Relaxed surfaces of AlTi3DyCa3O12 (Pc)

Miller indices refer to the conventional cell with roughly a = 9.3 Å, b = 5.5 Å, c = 9.3 Å, beta = 109.7°. A slab's termination, or an adsorbate's site, needn't be the most stable one. Unless it was free, the lattice is the bulk crystal's, which may come from another functional.

A (010) slab (4 Al, 12 Ca, 4 Dy, 48 O and 12 Ti atoms), relaxed in r2SCAN:
80
Lattice="9.2325 0 0 -3.1162 8.696 0 0 0 25.8277" pbc="T T F"
O 5.19 0.844 7.907
O 2.226 2.88 7.869
O -1.022 5.256 7.9
O 5.197 7.383 7.981
O 4.869 3.61 8.539
Ca 0.063 3.358 8.572
O -1.409 7.928 8.639
Dy 3.195 7.736 8.744
Ti 3.016 4.1 8.846
O 1.493 5.31 8.801
Ca 6.104 5.508 8.854
Ti -0.227 6.484 8.902
Ca 3.062 0.996 8.977
Ti 5.956 2.076 8.954
Al 6.096 8.537 9.017
O 7.553 0.896 9.055
O 0.722 1.407 9.867
O 7.3 3.382 9.874
O 3.82 5.845 9.908
O 1.126 7.707 9.871
O 5.214 1.489 10.504
O 2.726 3.285 10.462
O -0.886 5.906 10.523
O 5.835 7.685 10.594
Ca 1.57 5.528 11.252
Ca 7.708 1.071 11.398
O 2.823 0.681 11.477
Ti 1.476 2.059 11.472
Ti 7.631 4.247 11.476
O 5.9 5.091 11.454
Ti 4.609 6.46 11.504
O 3.22 7.942 11.549
Al 1.445 8.661 11.477
O 0.243 3.588 11.574
Ca 4.561 3.212 11.915
Dy -1.614 7.554 11.989
O 0.855 7.283 12.636
O 0.436 1.027 12.683
O 7.05 2.914 12.667
O 3.436 5.493 12.695
O 5.052 1.027 13.144
O -1.18 5.493 13.133
O 2.433 2.914 13.161
O 5.471 7.283 13.192
Dy 3.002 7.554 13.838
Ca -0.055 3.212 13.913
O 4.859 3.588 14.254
Ti -0.007 6.46 14.324
O -1.396 7.942 14.279
O 7.44 0.681 14.351
Ca 3.092 1.071 14.43
Ti 6.093 2.059 14.355
Ti 3.015 4.247 14.352
O 1.283 5.091 14.374
Al 6.061 8.661 14.351
Ca 6.186 5.528 14.576
O 1.218 7.685 15.234
O 0.597 1.489 15.324
O 3.731 5.906 15.305
O 7.342 3.285 15.365
O -0.797 5.845 15.92
O 5.338 1.407 15.96
O 2.683 3.382 15.954
O 5.742 7.707 15.957
O 2.937 0.896 16.773
Al 1.48 8.537 16.811
Ca 7.678 0.996 16.851
Ti 1.34 2.076 16.873
Ti 4.389 6.484 16.926
Ti 7.633 4.1 16.981
O 6.109 5.31 17.026
Ca 1.488 5.508 16.973
Dy -1.422 7.736 17.084
O 3.207 7.928 17.188
Ca 4.68 3.358 17.256
O 0.252 3.61 17.289
O 0.581 7.383 17.847
O 0.573 0.844 17.921
O 3.594 5.256 17.928
O 6.842 2.88 17.959

A (010) slab (4 Al, 12 Ca, 4 Dy, 48 O and 12 Ti atoms), relaxed in r2SCAN:
80
Lattice="9.2325 0 0 -3.1162 8.696 0 0 0 25.7384" pbc="T T F"
O 2.543 3.439 7.845
O 5.472 1.353 7.865
O -0.768 5.879 7.885
O 5.752 7.776 7.878
Ca 7.587 1.054 8.522
O 5.852 5.061 8.51
Ca 1.449 5.36 8.545
O 2.87 0.705 8.592
O 0.028 3.41 8.745
Ti 1.699 2.248 8.842
Ca 4.654 3.16 8.825
Ti -1.535 4.569 8.833
Ti 4.795 6.641 8.839
Al 4.674 0.182 8.884
O 3.176 7.733 8.861
Dy -1.53 7.702 9.078
O 0.414 0.947 9.833
O 0.819 7.281 9.848
O 6.94 2.883 9.907
O 3.394 5.403 9.923
O 2.346 2.854 10.431
O -1.249 5.451 10.402
O 5.017 0.915 10.507
O 5.463 7.2 10.459
Ca -0.074 3.116 11.214
Dy 3.012 7.581 11.175
O 4.784 3.551 11.394
O -1.35 7.943 11.369
Al 0.045 0.044 11.488
Ti 6.154 2.158 11.487
Ti 3.098 4.37 11.458
Ti 0.023 6.601 11.521
O 7.481 0.653 11.569
O 1.213 5.084 11.56
Ca 6.159 5.416 11.832
Ca 3.119 1.141 11.856
O 0.66 1.411 12.592
O 7.275 3.283 12.613
O 3.679 5.869 12.587
O 1.182 7.605 12.613
O 5.276 1.411 13.147
O 2.658 3.283 13.125
O 5.798 7.605 13.125
O -0.937 5.869 13.152
Ca 7.735 1.141 13.883
Ca 1.543 5.416 13.906
O 2.865 0.653 14.169
O 5.829 5.084 14.178
Ti 4.639 6.601 14.218
Al 4.662 0.044 14.251
Ti 1.538 2.158 14.251
O 0.168 3.551 14.344
Ti -1.518 4.37 14.281
O 3.266 7.943 14.369
Ca 4.543 3.116 14.525
Dy -1.604 7.581 14.563
O 0.401 0.915 15.232
O 6.962 2.854 15.308
O 3.367 5.451 15.337
O 0.847 7.2 15.28
O 2.323 2.883 15.831
O -1.223 5.403 15.815
O 5.031 0.947 15.906
O 5.435 7.281 15.89
Dy 3.086 7.702 16.661
Al 0.058 0.182 16.854
Ti 6.315 2.248 16.896
Ca 0.038 3.16 16.913
Ti 3.081 4.569 16.906
Ti 0.178 6.641 16.9
O -1.44 7.733 16.877
O 4.644 3.41 16.993
O 7.486 0.705 17.146
Ca 2.971 1.054 17.216
O 1.235 5.061 17.228
Ca 6.066 5.36 17.194
O 0.856 1.353 17.874
O 7.159 3.439 17.893
O 3.849 5.879 17.853
O 1.136 7.776 17.86

A (31-1) slab (8 Al, 24 Ca, 8 Dy, 96 O and 24 Ti atoms), relaxed in r2SCAN with the first 64 atoms held:
160
Lattice="10.708 0 0 -0.2217 15.1878 0 0 0 25.7542" pbc="T T F"
O 7.152 14.301 11.012
O 7.254 6.664 11.122
Dy 4.74 2.634 11.4
Ca 4.709 6.55 11.428
Ca 4.59 14.166 11.403
Ti 1.97 1.04 11.525
Ti 7.351 1.002 11.498
O 2.451 2.923 11.524
Al 1.933 4.777 11.53
Ca 4.62 10.262 11.481
O 2.29 10.496 11.536
O 1.352 14.294 11.45
Al 7.265 4.808 11.552
O 1.488 6.669 11.589
Ti 7.204 8.506 11.571
Ti 1.814 8.557 11.606
Ti 1.797 12.349 11.579
Ti 7.151 12.349 11.579
Ca 9.723 14.474 11.617
Dy 9.779 3.073 11.707
Ca 9.835 6.869 11.651
Ca 9.729 10.604 11.719
O 7.324 2.929 11.953
O 7.207 10.5 11.968
O 5.736 0.768 12.611
O 0.385 1.394 12.605
O 8.853 5.008 12.59
O 8.754 12.621 12.627
O 3.368 5.19 12.717
O 5.685 8.284 12.717
O 0.295 8.905 12.687
O 3.296 12.767 12.729
O 8.495 0.634 13.026
O 3.027 0.792 13.136
O 0.817 4.538 13.076
O 6.187 5.182 13.102
O 8.402 8.202 13.098
O 0.694 12.117 13.097
O 6.042 12.731 13.097
O 2.943 8.349 13.2
O 4.626 2.947 13.69
O 4.507 10.498 13.8
Ca 2.064 2.813 14.08
O 9.534 2.94 14.128
Dy 1.992 6.468 14.078
Ca 1.962 10.384 14.106
Ti 4.604 4.836 14.176
Ti 9.931 4.874 14.202
O 10.411 6.758 14.202
Al 4.517 8.642 14.229
Al 9.893 8.611 14.208
Ti 4.457 12.341 14.249
Ca 1.872 14.097 14.159
O 10.25 14.33 14.214
Ti 4.625 0.996 14.257
Ti 9.979 0.996 14.257
Ca 7.197 3.12 14.295
O 9.448 10.503 14.267
Ca 7.087 10.703 14.328
Ti 9.775 12.391 14.284
Dy 7.031 6.908 14.385
Ca 6.981 14.438 14.397
O 4.576 6.764 14.631
O 4.459 14.334 14.646
O 6.259 4.574 7.938
O 0.947 4.84 7.939
O 2.884 8.432 7.928
O 6.226 12.318 7.882
O 0.859 12.551 7.92
O 2.991 0.708 7.962
O 8.345 0.731 7.991
O 8.204 8.407 7.951
O 9.853 10.469 8.437
O 9.976 2.793 8.506
Ca 7.506 2.767 8.655
Ca 1.993 2.858 8.743
Ca 7.298 10.411 8.694
Ca 7.346 6.457 8.799
Ca 1.885 10.508 8.844
O 4.273 10.532 8.76
Dy 7.211 14.177 8.795
O 4.336 2.815 8.937
Ti 10.222 4.614 8.945
O 4.956 6.699 8.863
Ti 4.33 8.477 8.915
Ti 9.676 8.568 8.931
Ti 4.725 12.345 8.884
Ti 10.092 12.288 8.892
O 4.92 14.372 8.87
Al 4.452 0.91 8.952
Al 9.833 1.011 8.982
Ti 4.817 4.67 8.976
Ca 1.771 6.705 9
Dy 1.645 14.399 8.99
O 9.943 6.646 9.071
O 9.88 14.294 9.092
O 0.869 1.136 9.846
O 0.828 8.745 9.923
O 8.23 12.201 9.865
O 2.911 12.718 9.869
O 6.153 1.336 9.985
O 8.417 4.467 10.01
O 3.058 5.05 9.973
O 6.112 8.952 10.043
O 0.279 11.985 10.442
O 3.594 0.729 10.546
O 0.43 4.374 10.524
O 3.493 8.324 10.533
O 8.855 8.845 10.538
O 5.532 12.166 10.524
O 8.971 1.296 10.553
O 5.678 4.529 10.61
O 2.919 4.635 15.235
O 8.286 5.181 15.25
O 6.069 8.83 15.237
O 8.223 12.679 15.25
O 6.279 1.241 15.26
O 0.825 1.413 15.321
O 0.608 9.023 15.312
O 2.922 12.126 15.303
O 8.94 0.821 15.837
O 3.568 1.339 15.815
O 5.668 4.458 15.752
O 8.711 8.35 15.801
O 3.405 8.949 15.835
O 0.234 4.669 15.89
O 5.636 12.097 15.91
O 0.24 12.244 15.938
O 1.816 6.792 16.632
O 1.776 14.313 16.684
Ca 10.025 6.725 16.779
Ti 6.921 8.735 16.85
Ti 1.554 8.771 16.815
O 7.481 10.517 16.84
Dy 9.763 10.519 16.844
Al 1.943 12.436 16.81
Al 7.362 12.46 16.824
Ti 1.711 1.04 16.86
Ti 7.059 1.043 16.911
Ca 9.95 2.837 16.933
Ti 2.094 4.787 16.872
Ti 7.464 4.897 16.894
O 6.782 6.726 16.879
Ca 4.409 6.952 16.948
Ca 9.832 14.182 16.929
O 7.566 2.924 17.005
Dy 4.228 10.692 17.026
Ca 4.41 14.313 17.028
O 6.89 14.268 16.961
Ca 4.492 2.994 17.122
O 1.845 10.592 17.243
O 1.982 2.956 17.307
O 3.551 5.05 17.846
O 0.062 8.683 17.831
O 8.854 12.362 17.805
O 0.275 0.93 17.87
O 5.605 1.14 17.896
O 8.88 5.064 17.881
O 5.445 8.947 17.862
O 3.414 12.515 17.867

A (10-1) slab (4 Al, 12 Ca, 4 Dy, 48 O and 12 Ti atoms), relaxed in r2SCAN with the first 32 atoms held:
80
Lattice="5.4242 0 0 0 10.6316 0 0 0 30.502" pbc="T T F"
O 2.969 1.047 12.999
O 0.18 1.494 12.995
O 2.941 6.453 13.071
O 0.214 6.889 13.111
Ti 1.383 10.598 13.348
Ti 4.068 2.713 13.381
Ti 1.392 5.4 13.373
Al 4.046 7.976 13.364
O 2.487 3.758 13.679
O 5.212 4.189 13.677
O 2.471 9.028 13.706
O 5.206 9.478 13.671
O 1.468 0.429 15.233
O 4.197 7.57 15.222
Dy 1.045 8.034 15.229
Ca 3.851 10.585 15.244
O 4.171 2.253 15.257
Ca 1.114 2.739 15.28
Ca 3.843 5.294 15.268
O 1.46 5.791 15.297
O 2.483 3.797 16.847
O 2.455 9.023 16.775
O 5.244 9.47 16.771
O 5.21 4.233 16.887
Ti 4.033 2.745 17.149
Al 1.378 5.321 17.14
Ti 4.042 7.943 17.124
Ti 1.356 0.058 17.157
O 0.218 6.822 17.446
O 2.937 1.102 17.455
O 0.213 1.534 17.453
O 2.953 6.372 17.482
O 4.29 2.204 7.635
O 1.502 0.36 7.699
Ca 3.785 0.031 7.907
Dy 1.057 2.389 7.973
O 2.424 3.797 9.082
O 5.309 4.155 9.159
O 2.587 9.058 9.263
O 5.184 9.491 9.324
Ti 4.007 2.81 9.418
Al 1.37 10.47 9.485
Ti 1.358 5.348 9.744
O 2.951 1.111 9.828
O 0.255 1.495 9.832
Ti 4.054 8.061 9.784
O 2.856 6.458 9.93
O 0.126 6.764 9.908
Dy 4.394 0.203 11.402
O 3.952 3.061 11.389
O 1.231 10.237 11.384
Ca 1.616 2.493 11.474
O 1.26 4.833 11.456
Ca 4.269 5.349 11.524
Ca 1.532 7.985 11.502
O 3.97 8.497 11.543
O 3.966 3.174 18.988
O 1.228 4.961 19.017
O 3.977 8.354 18.991
O 1.269 10.155 19.006
Ca 1.516 2.713 19.099
Dy 4.412 5.482 19.11
Ca 1.624 7.755 19.12
Ca 4.229 10.628 19.118
O 2.841 1.224 20.584
O 0.08 1.463 20.583
Al 4.077 2.654 20.711
O 2.975 6.422 20.672
O 0.187 6.792 20.687
Ti 1.371 0.057 20.752
Ti 1.392 5.087 21.123
O 5.174 4.092 21.165
Ti 4.082 8.094 21.164
O 2.65 3.729 21.262
O 2.488 9.165 21.261
O 5.344 9.498 21.309
Ca 3.902 5.359 22.59
Ca 1.174 7.838 22.591
O 1.506 5.654 22.849
O 4.201 7.564 22.886

A (11-3) slab (8 Al, 24 Ca, 8 Dy, 96 O and 24 Ti atoms), relaxed in r2SCAN with the first 64 atoms held:
160
Lattice="10.7123 0 0 0.213 15.1879 0 0 0 25.7727" pbc="T T F"
O 3.598 10.474 11.133
O 3.353 2.914 11.159
Ca 5.901 2.781 11.427
Dy 6.018 10.311 11.367
Ti 3.312 1.031 11.512
Ca 6.022 6.516 11.478
Ti 8.811 8.675 11.548
Ca 6.162 14.098 11.477
Ti 8.776 0.991 11.585
O 9.288 2.874 11.577
Al 3.441 4.811 11.576
Ti 8.748 4.832 11.55
O 8.385 6.688 11.581
Ti 3.499 8.548 11.559
O 9.285 10.512 11.568
Ti 3.499 12.427 11.55
Al 8.882 12.374 11.554
O 8.507 14.258 11.588
Dy 0.871 3.157 11.674
Ca 0.919 6.812 11.692
Ca 0.896 10.717 11.665
Ca 1.001 14.429 11.7
O 3.57 14.286 12.016
O 3.476 6.671 12.067
O 1.727 1.278 12.647
O 10.404 5.053 12.649
O 1.897 8.833 12.62
O 7.26 1.398 12.731
O 4.964 4.512 12.681
O 7.295 9.019 12.749
O 5.151 12.022 12.661
O 10.406 12.728 12.708
O 2.257 4.435 13.023
O 4.511 1.312 13.129
O 9.965 8.292 13.133
O 4.639 8.891 13.141
O 2.352 12.047 13.062
O 9.854 0.654 13.167
O 7.706 4.599 13.163
O 7.85 12.211 13.15
O 6.1 6.75 13.835
O 6.345 14.31 13.81
Dy 8.765 14.146 14.043
Ca 8.647 6.617 14.103
Al 0.703 1.022 14.231
Ti 6.032 1.075 14.227
Ca 8.695 2.746 14.154
Ti 6.058 4.867 14.189
Ti 0.782 8.668 14.227
Ca 8.769 10.352 14.154
Ti 6.246 12.384 14.235
Ti 0.845 12.511 14.224
O 1.319 14.348 14.245
O 0.328 2.906 14.264
Ti 0.81 4.827 14.261
O 1.323 6.71 14.253
Al 6.188 8.647 14.252
O 0.42 10.524 14.258
Ca 3.642 14.553 14.342
Ca 3.534 3.077 14.377
Dy 3.617 6.992 14.35
Ca 3.666 10.648 14.368
O 6.104 2.934 14.693
O 6.222 10.507 14.743
O 4.396 0.794 7.869
O 7.789 4.635 7.91
O 2.501 4.657 7.95
O 4.469 8.354 7.931
O 9.797 8.617 7.903
O 2.512 12.187 7.927
O 7.911 12.25 7.926
O 9.769 0.997 7.991
O 0.981 6.677 8.457
Ca 3.41 14.201 8.649
O 0.923 14.269 8.555
Ca 3.361 2.751 8.796
O 5.731 2.914 8.837
Dy 3.419 6.658 8.76
O 6.401 6.718 8.837
Ca 8.728 6.747 8.845
Ca 3.475 10.281 8.764
Ti 5.825 0.934 8.897
Ca 8.961 2.891 8.926
Ti 6.353 4.749 8.889
Ti 1 4.805 8.95
Ti 0.527 8.507 8.893
O 5.863 10.451 8.932
Ti 6.481 12.29 8.931
Ti 1.05 12.441 8.913
O 6.665 14.313 8.853
Al 0.53 0.918 9.019
Al 5.94 8.503 8.954
Ca 9.016 10.561 8.987
Dy 9.011 14.483 8.993
O 0.801 10.418 9.068
O 0.768 2.833 9.177
O 2.231 0.743 9.91
O 7.681 1.212 9.919
O 9.883 4.973 9.863
O 9.923 12.582 9.908
O 4.509 5.184 10.025
O 2.424 8.259 9.955
O 7.656 8.863 9.967
O 4.678 12.762 9.991
O 10.332 8.2 10.438
O 10.258 0.589 10.477
O 4.964 0.785 10.51
O 7.189 4.489 10.513
O 1.918 12.623 10.528
O 1.849 5.025 10.555
O 5.114 8.375 10.551
O 7.307 12.05 10.559
O 7.717 0.732 15.204
O 4.441 5.081 15.185
O 7.751 8.385 15.241
O 2.451 8.891 15.235
O 2.252 1.328 15.267
O 9.968 5.243 15.318
O 4.615 12.669 15.252
O 9.992 12.799 15.277
O 5.036 8.274 15.727
O 4.924 0.657 15.763
O 10.377 0.888 15.901
O 1.874 4.523 15.881
O 7.24 5.095 15.874
O 10.45 8.477 15.891
O 2.001 12.172 15.886
O 7.337 12.646 15.881
Dy 0.543 2.847 16.724
O 8.89 2.971 16.686
O 8.757 10.597 16.694
Ti 8.528 0.947 16.842
O 3.737 2.949 16.845
Al 3.638 4.896 16.801
O 3.132 6.708 16.81
Ti 8.592 8.618 16.826
Al 9.086 12.503 16.812
Ti 3.137 1.177 16.858
Ti 9.015 4.952 16.85
Ti 3.254 8.668 16.884
O 3.96 10.481 16.931
Ca 0.622 10.555 16.899
Ti 3.743 12.525 16.872
Ca 0.805 6.709 17.01
Dy 6.268 10.687 16.953
Ca 0.811 14.173 16.988
Ca 6.091 3.195 17.057
Ca 6.152 6.743 17.109
O 3.29 14.324 17.065
Ca 6.36 14.409 17.138
O 8.817 14.317 17.224
O 8.807 6.791 17.363
O 7.064 1.256 17.81
O 10.515 4.689 17.828
O 7.087 8.852 17.828
O 10.501 12.352 17.839
O 1.689 1.355 17.877
O 5.024 5.016 17.869
O 1.821 8.8 17.872
O 5.278 12.504 17.868

A (101) slab (4 Al, 12 Ca, 4 Dy, 48 O and 12 Ti atoms), relaxed in r2SCAN with the first 32 atoms held:
80
Lattice="5.4242 0 0 0 15.1034 0 0 0 25.6149" pbc="T T F"
O 3.956 1.869 11.037
O 3.964 9.484 10.991
Ti 4.068 3.792 11.41
Ca 1.114 5.691 11.385
Ti 4.033 7.56 11.38
Dy 1.045 13.192 11.406
Ca 1.574 1.879 11.512
Ca 1.581 9.455 11.488
Al 4.046 11.327 11.462
Ti 4.042 15.087 11.498
O 4.171 5.668 11.871
O 4.197 13.184 11.87
O 0.214 11.074 12.55
O 0.218 0.305 12.619
O 0.18 3.406 12.629
O 0.213 7.863 12.592
O 2.937 7.865 13.024
O 2.941 11.033 12.986
O 2.953 0.341 13.069
O 2.969 3.41 13.076
O 1.46 13.259 13.649
O 1.468 5.643 13.695
Ca 4.31 9.466 14.043
Ti 1.392 11.334 14.038
Dy 4.379 1.863 14.063
Ti 1.356 7.566 14.068
Ca 3.843 13.229 14.146
Al 1.378 15.101 14.12
Ti 1.383 3.758 14.156
Ca 3.851 5.653 14.17
O 1.227 1.855 14.528
O 1.253 9.442 14.529
O 3.124 0.065 7.904
O 3.088 3.733 7.858
O 3.112 7.752 7.934
O 3.135 11.15 7.933
O 1.189 13.192 8.285
O 1.219 5.723 8.396
Ca 4.169 5.776 8.459
Ca 4.203 13.177 8.607
O 1.158 1.868 8.776
Ca 4.253 1.92 8.775
Ti 1.602 3.891 8.778
O 1.103 9.432 8.791
Dy 4.262 9.383 8.805
Ti 1.59 11.375 8.829
Ti 1.607 15.065 8.779
Al 1.591 7.524 8.857
O 5.212 7.394 9.821
O 5.105 4.013 9.855
O 5.222 11.59 9.927
O 5.199 14.793 9.936
O 2.36 3.992 10.438
O 2.412 7.339 10.444
O 2.447 11.649 10.43
O 2.373 14.795 10.441
O 5.141 4.037 15.11
O 5.11 11.567 15.139
O 5.164 14.879 15.089
O 5.094 7.286 15.17
O 2.507 4.014 15.707
O 2.389 7.26 15.706
O 2.425 11.529 15.659
O 2.472 14.878 15.657
O 3.973 1.955 16.525
Al 4.317 3.819 16.69
Ti 4.294 15.073 16.682
Ca 1.491 1.903 16.824
Ti 4.29 7.468 16.784
Ca 1.527 9.435 16.78
O 3.881 9.372 16.795
Ti 4.317 11.388 16.763
Dy 1.516 5.572 17.04
Ca 1.494 13.238 16.951
O 3.88 13.2 17.197
O 3.762 5.606 17.27
O 0.402 3.802 17.646
O 0.325 0.086 17.678
O 0.398 7.469 17.704
O 0.377 11.236 17.695

A (111) slab (6 Al, 18 Ca, 6 Dy, 72 O and 18 Ti atoms), relaxed in r2SCAN with the first 53 atoms held:
120
Lattice="10.708 0 0 0.0608 10.7121 0 0 0 26.9839" pbc="T T F"
Dy 2.053 4.735 11.433
Ca 7.428 10.01 11.467
Ca 10.085 2.053 11.575
Ca 4.77 7.384 11.552
O 6.847 2.003 11.702
O 1.939 2.441 11.714
O 4.637 4.178 11.721
O 10.472 4.607 11.721
O 1.549 7.221 11.668
O 7.315 7.688 11.67
O 10.015 9.519 11.697
O 5.099 9.951 11.7
Ca 1.829 9.767 11.805
Ca 4.511 1.834 11.879
Dy 7.092 4.422 11.868
Ca 9.896 7.157 11.867
O 3.06 0.407 13.207
O 8.463 5.691 13.18
O 0.302 0.82 13.347
O 8.838 3.033 13.313
O 3.004 5.586 13.326
O 5.746 6.071 13.267
O 3.503 8.368 13.298
O 8.301 0.294 13.364
Ti 7.265 7.214 13.506
Ti 1.917 1.929 13.597
Ti 7.244 1.902 13.634
Al 4.578 4.554 13.605
Al 9.954 4.576 13.574
Ti 1.875 7.178 13.556
Ti 4.605 9.883 13.552
Ti 9.959 9.882 13.552
O 6.166 3.513 13.79
O 0.855 8.831 13.809
O 0.355 6.092 13.889
O 8.851 8.359 13.913
O 5.659 0.817 13.973
O 3.5 2.998 13.957
O 0.682 3.383 13.97
O 6.105 8.728 13.953
Dy 10.014 2.005 15.23
Ca 2.023 4.653 15.348
Ca 4.68 7.279 15.263
Ca 7.398 10.034 15.371
O 1.889 1.447 15.517
O 7.725 1.876 15.517
O 9.509 4.49 15.465
O 4.568 4.957 15.466
O 7.267 6.788 15.494
O 2.351 7.22 15.496
O 4.16 9.985 15.498
O 9.96 10.423 15.511
Ca 9.79 7.036 15.601
Ca 10.12 2.023 7.796
O 7.851 2.251 7.835
O 10.279 10.439 7.804
O 2.013 1.593 7.911
O 9.662 4.802 7.934
O 7.556 7.051 7.905
Ca 6.856 9.337 7.895
O 4.426 10.092 7.875
Ca 4.422 1.687 8.145
Ca 7.424 4.678 8.237
Ca 2.002 10.039 8.185
Dy 9.76 7.035 8.264
O 5.712 3.318 9.08
O 0.673 8.354 9.101
O 6.218 0.454 9.376
O 8.575 8.815 9.435
Ti 7.371 1.917 9.542
O 0.3 2.969 9.613
O 3.106 3.521 9.594
O 0.832 5.819 9.565
O 5.87 8.432 9.627
Ti 10.026 10.028 9.552
Ti 1.946 1.931 9.73
Ti 4.613 9.842 9.746
Ti 10.062 4.587 9.802
Al 7.301 7.26 9.843
Ti 4.609 4.608 9.93
Al 1.935 7.275 9.914
O 3.525 0.813 10.025
O 8.869 0.82 9.989
O 8.871 6.229 10.049
O 3.085 8.755 9.988
O 0.872 0.336 10.088
O 6.194 5.738 10.082
O 3.406 6.105 10.061
O 8.37 3.592 10.152
Dy 4.403 1.64 15.819
Ca 7.138 4.498 15.759
Ca 1.888 9.833 15.778
O 0.392 2.993 17.057
O 5.769 3.036 17.057
O 3.079 3.263 17.066
O 0.687 5.72 17.063
O 0.432 8.45 17.108
O 6.059 0.465 17.173
Ti 4.495 4.518 17.241
O 5.746 8.469 17.16
O 8.443 8.757 17.195
Al 1.802 1.852 17.26
Al 7.292 1.878 17.277
Ti 9.821 4.384 17.265
Ti 1.852 7.117 17.27
Ti 10.009 10.058 17.324
O 0.63 0.439 17.646
O 3.252 0.748 17.586
O 8.404 3.285 17.617
O 8.826 5.973 17.6
Ti 7.339 7.052 17.56
O 5.945 5.687 17.708
Ti 4.347 9.909 17.66
O 3.033 8.591 17.791
O 3.294 5.927 17.893
O 8.533 0.558 17.961
Dy 7.077 9.751 18.686
Ca 4.765 7.342 18.984
O 7.072 7.634 19.268
O 4.981 9.73 19.335
